Relaxed structures: R-3c LaAlO3(11-20) on Pnma Na2S5(011)

3 cells of LaAlO3(11-20) on 1 of Na2S5(011), with [2-201] along [100]; the film is strained by +0.2% and −3.3% in the plane and +0.6% along its normal. The learned potential PET-MAD placed the film on the substrate, for up to three pairs of terminations. DFT then relaxed up to 6 Å on each side of the interface, with the rest of the substrate held and the rest of the film rigid, and the same atoms of each slab alone.

The interface (42 Al, 42 La, 32 Na, 126 O and 80 S atoms), relaxed in r2SCAN+rVV10:
322
Lattice="7.5733 0 0 0 15.488 0 0 0 56" pbc="T T F"
S 6.461 11.017 7.162
S 5.112 3.135 7.321
S 7.165 12.923 7.411
S 4.283 5.028 7.459
Na 7.294 7.17 7.997
S 4.23 1.876 8.682
S 7.281 9.832 8.682
S 6.076 13.819 8.889
S 5.203 5.985 9.058
S 1.566 6.329 9.803
Na 4.173 12.025 9.839
S 2.261 14.192 9.852
Na 7.101 4.087 10.022
Na 7.517 0.325 10.193
Na 3.392 4.192 10.335
Na 3.789 8.106 10.275
S 6.038 9.826 10.328
Na 0.378 12.16 10.303
S 5.28 2.033 10.46
S 2.232 10.205 11.299
S 1.503 2.403 11.384
S 0.343 6.545 11.464
S 3.449 14.324 11.507
S 0.32 3.408 12.742
S 4.847 5.177 12.68
S 3.454 11.145 12.677
S 6.503 12.934 12.685
Na 3.783 1.382 12.816
Na 7.56 9.172 12.778
S 4.098 7.104 12.933
S 7.259 14.853 12.926
S 1.098 5.319 12.957
S 2.7 13.05 12.986
S 4.098 3.968 14.185
S 7.262 11.713 14.185
S 6.034 0.353 14.252
S 5.326 8.097 14.252
S 2.247 0.712 15.153
S 1.539 8.456 15.153
Na 7.179 6.203 15.252
Na 4.182 13.947 15.252
Na 0 2.426 15.492
Na 3.787 10.17 15.492
Na 3.392 6.394 15.731
Na 0.395 14.138 15.731
S 5.326 4.141 15.83
S 6.034 11.885 15.83
S 1.539 4.5 16.731
S 2.247 12.245 16.731
S 3.475 0.885 16.798
S 0.311 8.629 16.798
S 0.311 5.508 18.044
S 4.867 7.31 18.027
S 3.475 13.252 18.044
S 6.493 15.054 18.027
Na 3.787 3.49 18.157
Na 0 11.234 18.157
S 7.262 1.472 18.271
S 1.08 7.414 18.287
S 4.098 9.216 18.271
S 2.707 15.158 18.287
S 4.098 6.095 19.516
S 7.262 13.839 19.516
S 6.034 2.48 19.583
S 5.326 10.224 19.583
S 2.247 2.839 20.484
S 1.539 10.583 20.484
Na 4.182 0.586 20.583
Na 7.179 8.33 20.583
Na 0 4.553 20.823
Na 3.787 12.297 20.823
Na 0.395 0.777 21.062
Na 3.392 8.521 21.062
S 5.326 6.268 21.161
S 6.034 14.012 21.161
S 3.475 3.012 22.129
S 1.539 6.627 22.062
S 0.311 10.756 22.129
S 2.247 14.371 22.062
Na 3.728 5.59 23.426
S 0.345 7.651 23.389
S 4.969 9.488 23.384
S 3.469 15.379 23.381
Na 0.003 13.474 23.546
S 6.486 1.674 23.613
S 2.687 1.793 23.623
S 1.133 9.556 23.612
S 7.225 3.598 23.688
S 4.22 11.383 23.688
S 5.969 4.749 24.845
S 4.262 8.298 24.922
S 5.471 12.317 25.041
S 7.202 0.554 25.224
S 2.005 4.559 25.506
S 1.761 12.574 25.62
Na 4.256 2.815 25.766
Na 0.229 6.597 25.976
Na 7.404 10.533 25.987
Na 3.879 14.324 26.098
S 3.17 5.944 26.478
S 5.658 8.435 26.476
Na 3.535 10.485 26.718
S 5.848 0.698 26.791
S 1.286 13.406 27.459
S 1.426 8.835 27.981
Na 0.048 2.211 28.338
S 4.178 3.603 28.451
S 3.084 5.479 28.477
S 0.505 10.498 28.78
S 1.998 12.056 28.808
Na 5.547 6.963 28.867
S 2.964 2.143 29.218
O 7.019 2.658 30.5
O 6.886 7.815 30.519
O 3.204 9.918 30.623
O 7.001 13.052 30.611
O 3.185 14.975 30.599
O 3.102 4.776 30.732
La 1.273 8.901 31.394
La 5.042 3.676 31.471
O 5.041 6.317 31.476
La 5.091 14.049 31.543
Al 3.212 0.989 31.638
O 5.115 1.122 31.589
La 1.298 3.693 31.601
La 5.069 8.934 31.64
O 5.089 11.479 31.589
La 1.318 14.034 31.571
O 1.276 1.109 31.671
Al 6.968 1.302 31.743
O 1.263 6.354 31.699
Al 3.18 6.174 31.81
Al 6.931 6.484 31.754
Al 3.208 11.309 31.778
O 1.312 11.469 31.772
Al 6.969 11.653 31.75
O 6.883 4.89 32.701
O 3.221 7.753 32.746
O 6.948 10.045 32.718
O 3.231 2.569 32.754
O 3.251 12.893 32.766
O 6.944 15.216 32.767
O 3.232 0.023 33.205
O 6.934 2.311 33.206
O 6.882 7.46 33.23
O 3.236 5.208 33.294
O 3.261 10.343 33.268
O 6.923 12.606 33.259
O 1.286 3.747 34.227
O 1.288 8.888 34.243
O 1.301 14.052 34.248
La 1.305 1.139 34.337
Al 6.971 3.728 34.337
Al 3.166 8.899 34.347
Al 6.989 8.899 34.337
Al 3.184 14.069 34.333
Al 6.986 14.062 34.345
La 5.072 1.148 34.352
Al 3.18 3.735 34.351
O 5.079 3.73 34.434
La 1.281 6.332 34.358
La 5.08 6.309 34.405
O 5.081 8.899 34.421
La 1.299 11.473 34.353
La 5.083 11.495 34.395
O 5.081 14.07 34.429
O 3.112 2.331 35.568
O 7.036 5.141 35.559
O 3.123 7.489 35.567
O 7.038 10.3 35.566
O 3.129 12.658 35.573
O 7.046 15.465 35.57
O 7.05 2.568 35.824
O 3.11 4.894 35.848
O 7.045 7.726 35.827
O 3.109 10.055 35.843
O 7.043 12.896 35.838
O 3.111 15.233 35.822
O 5.08 1.152 36.923
O 5.08 6.315 36.923
O 5.08 11.477 36.923
La 5.077 3.734 37.047
La 5.077 8.897 37.047
La 5.077 14.059 37.047
Al 3.187 1.153 37.05
Al 6.973 1.153 37.05
La 1.291 3.735 37.053
Al 3.187 6.316 37.05
Al 6.973 6.316 37.05
La 1.291 8.897 37.053
Al 3.187 11.479 37.05
Al 6.973 11.479 37.05
La 1.291 14.06 37.053
O 1.293 1.155 37.176
O 1.293 6.318 37.176
O 1.293 11.48 37.176
O 3.273 2.5 38.336
O 6.892 4.97 38.337
O 3.273 7.662 38.336
O 6.892 10.133 38.337
O 3.273 12.825 38.336
O 6.892 15.295 38.337
O 6.888 2.388 38.456
O 3.271 5.081 38.456
O 6.888 7.551 38.456
O 3.271 10.244 38.456
O 6.888 12.713 38.456
O 3.271 15.407 38.456
O 1.293 3.733 39.615
O 1.293 8.896 39.615
O 1.293 14.059 39.615
La 1.291 1.153 39.739
La 5.078 1.153 39.745
Al 3.187 3.735 39.742
Al 6.973 3.735 39.742
La 1.291 6.315 39.739
La 5.078 6.316 39.745
Al 3.187 8.897 39.742
Al 6.973 8.897 39.742
La 1.291 11.478 39.739
La 5.078 11.479 39.745
Al 3.187 14.06 39.742
Al 6.973 14.06 39.742
O 5.079 3.736 39.868
O 5.079 8.899 39.868
O 5.079 14.062 39.868
O 3.106 2.389 41.029
O 7.06 5.081 41.028
O 3.106 7.551 41.029
O 7.06 10.244 41.028
O 3.106 12.714 41.029
O 7.06 15.407 41.028
O 7.058 2.5 41.148
O 3.101 4.97 41.148
O 7.058 7.663 41.148
O 3.101 10.132 41.148
O 7.058 12.825 41.148
O 3.101 15.295 41.148
O 5.08 1.152 42.307
O 5.08 6.315 42.307
O 5.08 11.477 42.307
Al 3.187 1.153 42.434
Al 6.973 1.153 42.434
La 1.291 3.735 42.437
La 5.077 3.734 42.431
Al 3.187 6.316 42.434
Al 6.973 6.316 42.434
La 1.291 8.897 42.437
La 5.077 8.897 42.431
Al 3.187 11.479 42.434
Al 6.973 11.479 42.434
La 1.291 14.06 42.437
La 5.077 14.059 42.431
O 1.293 1.155 42.56
O 1.293 6.318 42.56
O 1.293 11.48 42.56
O 3.261 2.569 43.644
O 6.903 4.9 43.644
O 3.261 7.731 43.644
O 6.903 10.063 43.644
O 3.261 12.894 43.644
O 6.903 15.226 43.644
O 6.908 2.332 43.9
O 3.251 5.136 43.899
O 6.908 7.495 43.9
O 3.251 10.298 43.899
O 6.908 12.657 43.9
O 3.251 15.461 43.899
O 1.293 3.733 45.042
O 1.293 8.896 45.042
O 1.293 14.059 45.042
La 1.29 1.151 45.094
La 5.078 1.152 45.114
Al 3.192 3.738 45.131
Al 6.968 3.729 45.13
La 1.29 6.314 45.094
La 5.078 6.314 45.114
Al 3.192 8.901 45.131
Al 6.968 8.892 45.13
La 1.29 11.477 45.094
La 5.078 11.477 45.114
Al 3.192 14.064 45.131
Al 6.968 14.055 45.13
O 5.079 3.736 45.216
O 5.079 8.898 45.216
O 5.079 14.061 45.216
O 7.02 0.011 46.222
O 3.142 2.293 46.223
O 7.02 5.173 46.222
O 3.142 7.456 46.223
O 7.02 10.336 46.222
O 3.142 12.619 46.223
O 7.015 2.562 46.721
O 3.144 4.905 46.721
O 7.015 7.725 46.721
O 3.144 10.068 46.721
O 7.015 12.887 46.721
O 3.144 15.23 46.721
Al 6.989 0.966 47.728
Al 3.172 1.339 47.727
Al 6.989 6.128 47.728
Al 3.172 6.501 47.727
Al 6.989 11.291 47.728
Al 3.172 11.664 47.727
O 5.078 1.152 47.802
O 5.078 6.315 47.802
O 5.078 11.477 47.802
O 1.294 1.152 47.916
La 1.291 3.732 47.94
La 5.078 3.733 47.891
O 1.294 6.315 47.916
La 1.291 8.895 47.94
La 5.078 8.896 47.891
O 1.294 11.477 47.916
La 1.291 14.057 47.94
La 5.078 14.058 47.891
O 3.204 2.753 48.862
O 6.954 4.716 48.864
O 3.204 7.916 48.862
O 6.954 9.879 48.864
O 3.204 13.078 48.862
O 6.954 15.042 48.864

The strained slab of R-3c LaAlO3(11-20) alone (42 Al, 42 La and 126 O atoms), relaxed in r2SCAN+rVV10:
210
Lattice="7.5733 0 0 0 15.488 0 0 0 32" pbc="T T F"
O 6.999 2.763 6.874
O 3.178 4.717 6.874
O 6.999 7.925 6.874
O 3.178 9.88 6.874
O 6.999 13.088 6.874
O 3.177 15.043 6.874
O 5.088 1.158 7.821
La 1.302 3.74 7.833
La 5.089 3.74 7.788
O 5.088 6.321 7.821
La 1.302 8.903 7.833
La 5.088 8.902 7.789
O 5.088 11.483 7.821
La 1.302 14.065 7.833
La 5.088 14.065 7.788
O 1.302 1.159 7.926
O 1.302 6.322 7.926
O 1.302 11.485 7.926
Al 3.21 0.968 8.001
Al 6.967 1.349 8.001
Al 3.21 6.131 8.001
Al 6.967 6.512 8.001
Al 3.21 11.293 8.001
Al 6.967 11.675 8.001
O 3.236 2.566 9.002
O 6.942 4.913 9.002
O 3.235 7.729 9.002
O 6.943 10.076 9.002
O 3.236 12.892 9.002
O 6.942 15.239 9.002
O 3.24 0.019 9.508
O 6.936 2.298 9.508
O 3.24 5.181 9.508
O 6.936 7.461 9.508
O 3.24 10.344 9.508
O 6.936 12.624 9.508
O 1.302 3.739 10.505
O 1.302 8.901 10.505
O 1.302 14.064 10.505
La 1.302 1.159 10.612
La 5.088 1.158 10.634
Al 3.188 3.738 10.604
Al 6.989 3.741 10.604
La 1.302 6.321 10.612
La 5.088 6.321 10.634
Al 3.188 8.901 10.604
Al 6.989 8.904 10.604
La 1.301 11.484 10.612
La 5.088 11.484 10.634
Al 3.188 14.063 10.604
Al 6.988 14.067 10.604
O 5.089 3.741 10.683
O 5.088 8.903 10.683
O 5.088 14.066 10.683
O 3.131 2.333 11.826
O 7.048 5.146 11.826
O 3.131 7.496 11.826
O 7.048 10.309 11.826
O 3.131 12.658 11.826
O 7.048 15.471 11.826
O 7.054 2.575 12.094
O 3.12 4.903 12.095
O 7.054 7.738 12.094
O 3.121 10.066 12.095
O 7.055 12.901 12.094
O 3.121 15.229 12.095
O 5.089 1.157 13.181
O 5.089 6.32 13.181
O 5.089 11.482 13.181
Al 3.195 1.158 13.308
Al 6.982 1.158 13.309
La 1.3 3.74 13.312
La 5.086 3.739 13.305
Al 3.195 6.321 13.308
Al 6.982 6.321 13.309
La 1.3 8.902 13.312
La 5.086 8.902 13.305
Al 3.195 11.483 13.308
Al 6.982 11.483 13.309
La 1.3 14.065 13.312
La 5.086 14.064 13.305
O 1.302 1.16 13.434
O 1.302 6.323 13.434
O 1.302 11.485 13.434
O 3.282 2.505 14.594
O 6.901 4.975 14.595
O 3.282 7.667 14.594
O 6.901 10.137 14.595
O 3.282 12.83 14.594
O 6.901 15.3 14.595
O 6.897 2.393 14.714
O 3.28 5.086 14.714
O 6.897 7.556 14.714
O 3.28 10.249 14.714
O 6.897 12.718 14.714
O 3.28 15.412 14.714
O 1.302 3.738 15.873
O 1.302 8.901 15.873
O 1.302 14.064 15.873
La 1.3 1.157 15.997
La 5.087 1.158 16.004
Al 3.196 3.739 16.001
Al 6.982 3.74 16
La 1.3 6.32 15.997
La 5.087 6.321 16.004
Al 3.196 8.902 16.001
Al 6.982 8.902 16
La 1.3 11.483 15.997
La 5.087 11.483 16.004
Al 3.196 14.065 16.001
Al 6.982 14.065 16
O 5.088 3.741 16.127
O 5.088 8.904 16.127
O 5.088 14.067 16.127
O 3.115 2.393 17.287
O 7.068 5.086 17.286
O 3.115 7.556 17.287
O 7.068 10.249 17.286
O 3.115 12.719 17.287
O 7.068 15.412 17.286
O 7.067 2.505 17.407
O 3.11 4.974 17.406
O 7.067 7.667 17.407
O 3.11 10.137 17.406
O 7.067 12.83 17.407
O 3.11 15.3 17.406
O 5.089 1.157 18.565
O 5.089 6.32 18.565
O 5.089 11.482 18.565
Al 3.195 1.158 18.692
Al 6.982 1.158 18.693
La 1.3 3.74 18.696
La 5.086 3.739 18.689
Al 3.195 6.321 18.692
Al 6.982 6.321 18.693
La 1.3 8.902 18.696
La 5.086 8.902 18.689
Al 3.195 11.483 18.692
Al 6.982 11.483 18.693
La 1.3 14.065 18.696
La 5.086 14.064 18.689
O 1.302 1.16 18.819
O 1.302 6.323 18.819
O 1.302 11.485 18.819
O 3.27 2.574 19.902
O 6.912 4.905 19.903
O 3.27 7.736 19.902
O 6.912 10.068 19.903
O 3.27 12.899 19.902
O 6.912 15.231 19.903
O 6.916 2.337 20.158
O 3.26 5.141 20.158
O 6.916 7.499 20.158
O 3.26 10.303 20.158
O 6.916 12.662 20.158
O 3.26 15.466 20.158
O 1.301 3.738 21.3
O 1.301 8.901 21.3
O 1.301 14.064 21.3
La 1.299 1.156 21.353
La 5.087 1.157 21.372
Al 3.201 3.743 21.389
Al 6.977 3.734 21.389
La 1.299 6.319 21.353
La 5.087 6.319 21.372
Al 3.201 8.906 21.389
Al 6.977 8.897 21.389
La 1.299 11.482 21.353
La 5.087 11.482 21.372
Al 3.201 14.069 21.389
Al 6.977 14.06 21.389
O 5.088 3.741 21.474
O 5.088 8.903 21.474
O 5.088 14.066 21.474
O 7.029 0.015 22.481
O 3.151 2.298 22.481
O 7.029 5.178 22.481
O 3.151 7.461 22.481
O 7.029 10.341 22.481
O 3.151 12.624 22.481
O 7.024 2.567 22.979
O 3.153 4.91 22.979
O 7.024 7.73 22.979
O 3.153 10.073 22.979
O 7.024 12.892 22.979
O 3.153 15.235 22.979
Al 6.997 0.971 23.986
Al 3.181 1.343 23.985
Al 6.997 6.133 23.986
Al 3.181 6.506 23.985
Al 6.997 11.296 23.986
Al 3.181 11.669 23.985
O 5.087 1.157 24.06
La 5.087 3.738 24.149
O 5.087 6.319 24.06
La 5.087 8.9 24.149
O 5.087 11.482 24.06
La 5.087 14.063 24.149
O 1.302 1.157 24.174
La 1.3 3.737 24.198
O 1.302 6.32 24.174
La 1.3 8.9 24.198
O 1.302 11.482 24.174
La 1.3 14.062 24.198
O 3.213 2.758 25.12
O 6.963 4.721 25.122
O 3.213 7.921 25.12
O 6.963 9.884 25.122
O 3.213 13.083 25.12
O 6.963 15.047 25.122

The interface (42 Al, 42 La, 32 Na, 126 O and 80 S atoms), relaxed in r2SCAN+rVV10:
322
Lattice="7.5733 0 0 0 15.488 0 0 0 56" pbc="T T F"
S 6.461 11.017 7.189
S 5.112 3.135 7.348
S 7.165 12.923 7.438
S 4.283 5.028 7.486
Na 7.294 7.17 8.024
S 4.23 1.876 8.709
S 7.281 9.832 8.709
S 6.076 13.819 8.915
S 5.203 5.985 9.085
S 1.566 6.329 9.83
Na 4.173 12.025 9.866
S 2.261 14.192 9.879
Na 7.101 4.087 10.049
Na 7.517 0.325 10.219
Na 3.789 8.106 10.302
Na 0.378 12.16 10.329
Na 3.392 4.192 10.362
S 6.038 9.826 10.355
S 5.28 2.033 10.487
S 2.232 10.205 11.326
S 1.503 2.403 11.411
S 0.343 6.545 11.491
S 3.449 14.324 11.534
S 4.847 5.177 12.707
S 3.454 11.145 12.703
S 6.503 12.934 12.712
Na 3.783 1.382 12.843
S 0.32 3.408 12.769
Na 7.56 9.172 12.805
S 1.098 5.319 12.984
S 4.098 7.104 12.96
S 2.7 13.05 13.012
S 7.259 14.853 12.953
S 4.098 3.968 14.212
S 7.262 11.713 14.212
S 6.034 0.353 14.279
S 5.326 8.097 14.279
S 2.247 0.712 15.18
S 1.539 8.456 15.18
Na 7.179 6.203 15.279
Na 4.182 13.947 15.279
Na 0 2.426 15.518
Na 3.787 10.17 15.518
Na 3.392 6.394 15.758
Na 0.395 14.138 15.758
S 5.326 4.141 15.857
S 6.034 11.885 15.857
S 3.475 0.885 16.825
S 1.539 4.5 16.758
S 0.311 8.629 16.825
S 2.247 12.245 16.758
S 0.311 5.508 18.07
S 4.867 7.31 18.054
S 3.475 13.252 18.07
S 6.493 15.054 18.054
Na 3.787 3.49 18.184
Na 0 11.234 18.184
S 7.262 1.472 18.298
S 1.08 7.414 18.314
S 4.098 9.216 18.298
S 2.707 15.158 18.314
S 4.098 6.095 19.543
S 7.262 13.839 19.543
S 6.034 2.48 19.61
S 5.326 10.224 19.61
S 2.247 2.839 20.511
S 1.539 10.583 20.511
Na 4.182 0.586 20.61
Na 7.179 8.33 20.61
Na 0 4.553 20.849
Na 3.787 12.297 20.849
Na 0.395 0.777 21.089
Na 3.392 8.521 21.089
S 5.326 6.268 21.188
S 6.034 14.012 21.188
S 1.539 6.627 22.089
S 2.247 14.371 22.089
S 3.475 3.012 22.156
S 0.311 10.756 22.156
S 4.94 9.396 23.341
S 0.345 7.627 23.447
Na 7.483 13.435 23.442
S 3.502 15.371 23.393
S 6.572 1.721 23.499
Na 3.71 5.562 23.553
S 1.112 9.546 23.645
S 4.152 11.296 23.582
S 2.734 1.789 23.671
S 7.37 3.619 23.676
S 6.066 4.735 24.809
S 4.191 8.191 24.855
S 5.348 12.298 24.94
S 7.306 0.471 24.987
S 1.555 12.72 25.472
Na 4.485 2.736 25.902
Na 7.232 10.474 25.88
S 2.399 4.642 26.124
Na 3.788 14.312 26.132
Na 0.129 6.432 26.213
Na 3.372 10.607 26.279
S 5.48 8.367 26.467
S 6.077 0.558 26.655
S 1.553 8.606 27.235
S 0.56 12.937 27.267
S 3.72 4.787 27.711
Na 0.479 1.714 28.298
Na 3.72 7.426 28.358
S 1.645 11.686 28.467
S 0.642 9.847 28.607
S 2.633 15.071 28.734
S 4.022 1.084 28.969
S 2.597 4.052 29.331
O 3.584 1.567 30.492
O 7.307 1.578 30.538
O 3.578 6.92 30.496
O 7.237 6.76 30.586
O 3.561 11.834 30.604
O 7.2 11.889 30.649
La 1.62 5.811 31.4
O 5.406 3.278 31.532
La 5.38 5.779 31.538
La 1.593 10.913 31.461
La 1.593 0.53 31.583
La 5.452 0.549 31.631
O 1.593 3.112 31.639
Al 3.492 3.105 31.612
O 1.608 8.37 31.556
O 5.406 8.454 31.648
La 5.391 10.914 31.603
O 1.587 13.504 31.565
O 5.389 13.605 31.621
Al 7.297 2.992 31.706
Al 3.493 8.194 31.743
Al 7.3 8.177 31.729
Al 3.485 13.299 31.67
Al 7.284 13.3 31.736
O 7.35 4.534 32.745
O 3.445 4.477 32.846
O 7.369 9.693 32.81
O 3.441 14.792 32.82
O 7.344 14.859 32.76
O 3.424 9.639 32.873
O 3.528 1.879 32.974
O 3.468 7.062 33.101
O 3.473 12.254 33.135
O 7.245 1.95 33.163
O 7.305 7.138 33.185
O 7.296 12.312 33.222
O 5.39 0.478 34.233
O 5.393 5.663 34.205
O 5.391 10.824 34.24
Al 3.51 0.547 34.281
Al 7.273 0.534 34.331
O 1.605 0.556 34.345
La 5.366 3.141 34.311
La 1.621 3.16 34.284
Al 3.501 5.706 34.31
Al 7.282 5.69 34.296
La 1.61 8.305 34.324
La 5.385 8.281 34.349
Al 3.499 10.864 34.321
Al 7.28 10.852 34.325
La 1.625 13.445 34.334
O 1.602 5.691 34.419
O 1.603 10.87 34.436
La 5.366 13.43 34.353
O 7.217 4.294 35.542
O 3.58 1.835 35.635
O 7.221 9.469 35.571
O 7.238 14.634 35.559
O 3.563 4.403 35.653
O 3.591 6.978 35.681
O 3.558 9.565 35.663
O 3.589 12.143 35.692
O 3.54 14.738 35.651
O 7.202 1.711 35.781
O 7.194 6.873 35.781
O 7.194 12.04 35.794
O 1.602 3.111 36.886
O 1.602 8.274 36.886
O 1.602 13.437 36.886
La 1.6 0.53 37.01
La 5.387 0.531 37.016
Al 3.496 3.112 37.013
Al 7.282 3.112 37.013
La 1.6 5.693 37.01
La 5.387 5.694 37.016
Al 3.496 8.275 37.013
Al 7.282 8.275 37.013
La 1.6 10.856 37.01
La 5.387 10.856 37.016
Al 3.496 13.438 37.013
Al 7.282 13.438 37.013
O 5.389 3.114 37.139
O 5.389 8.277 37.139
O 5.389 13.44 37.139
O 3.415 1.766 38.3
O 7.369 4.459 38.299
O 3.415 6.929 38.3
O 7.369 9.622 38.299
O 3.415 12.092 38.3
O 7.369 14.784 38.299
O 7.367 1.878 38.419
O 3.41 4.347 38.418
O 7.367 7.04 38.419
O 3.41 9.51 38.418
O 7.367 12.203 38.419
O 3.41 14.673 38.418
O 5.389 0.53 39.578
O 5.389 5.693 39.578
O 5.389 10.855 39.578
Al 3.496 0.531 39.705
Al 7.282 0.531 39.705
La 1.6 3.112 39.708
La 5.386 3.112 39.702
Al 3.496 5.694 39.705
Al 7.282 5.694 39.705
La 1.6 8.275 39.708
La 5.386 8.274 39.702
Al 3.496 10.856 39.705
Al 7.282 10.856 39.705
La 1.6 13.438 39.708
La 5.386 13.437 39.702
O 1.602 0.533 39.831
O 1.602 5.695 39.831
O 1.602 10.858 39.831
O 3.582 1.878 40.99
O 7.201 4.348 40.992
O 3.582 7.04 40.99
O 7.201 9.51 40.992
O 3.582 12.203 40.99
O 7.201 14.673 40.992
O 7.197 1.766 41.11
O 3.58 4.459 41.111
O 7.197 6.929 41.11
O 3.58 9.622 41.111
O 7.197 12.091 41.11
O 3.58 14.784 41.111
O 1.602 3.111 42.27
O 1.602 8.274 42.27
O 1.602 13.437 42.27
La 1.6 0.53 42.394
La 5.387 0.531 42.4
Al 3.496 3.112 42.397
Al 7.282 3.112 42.397
La 1.6 5.693 42.394
La 5.387 5.694 42.4
Al 3.496 8.275 42.397
Al 7.282 8.275 42.397
La 1.6 10.856 42.394
La 5.387 10.856 42.4
Al 3.496 13.438 42.397
Al 7.282 13.438 42.397
O 5.389 3.114 42.523
O 5.389 8.277 42.523
O 5.389 13.44 42.523
O 3.425 1.725 43.634
O 3.425 6.888 43.634
O 3.425 12.051 43.634
O 7.361 1.813 43.72
O 7.365 4.401 43.743
O 7.361 6.975 43.72
O 7.365 9.564 43.743
O 7.361 12.138 43.72
O 7.365 14.727 43.743
O 3.41 4.318 43.828
O 3.41 9.48 43.828
O 3.41 14.643 43.828
O 5.388 0.499 44.98
O 5.388 5.662 44.98
O 5.388 10.825 44.98
Al 3.492 0.523 45.093
Al 7.287 0.531 45.092
La 1.588 3.122 45.074
La 5.4 3.136 45.051
Al 3.492 5.686 45.093
Al 7.287 5.694 45.092
La 1.588 8.285 45.074
La 5.4 8.299 45.051
Al 3.492 10.849 45.093
Al 7.287 10.857 45.092
La 1.588 13.447 45.074
La 5.4 13.461 45.051
O 1.603 0.542 45.191
O 1.603 5.705 45.191
O 1.603 10.867 45.191
O 3.57 1.959 46.233
O 3.57 7.122 46.233
O 3.57 12.284 46.233
O 7.199 1.907 46.288
O 7.199 7.07 46.288
O 7.199 12.233 46.288
O 7.241 4.451 46.542
O 7.241 9.613 46.542
O 7.241 14.776 46.542
O 3.543 4.502 46.604
O 3.543 9.665 46.604
O 3.543 14.828 46.604
Al 3.52 2.995 47.7
Al 7.263 2.981 47.717
Al 7.263 8.144 47.717
Al 3.52 8.158 47.7
Al 3.52 13.32 47.7
Al 7.263 13.306 47.717
La 1.601 0.601 47.837
O 1.597 3.249 47.823
La 1.601 5.764 47.837
O 1.597 8.412 47.823
La 1.601 10.927 47.837
O 1.597 13.575 47.823
La 5.394 0.605 47.867
La 5.394 5.768 47.867
La 5.394 10.93 47.867
O 5.396 3.282 47.971
O 5.396 8.445 47.971
O 5.396 13.608 47.971
O 3.481 1.54 48.8
O 7.302 1.527 48.833
O 3.481 6.702 48.8
O 7.302 6.689 48.833
O 3.481 11.865 48.8
O 7.302 11.852 48.833
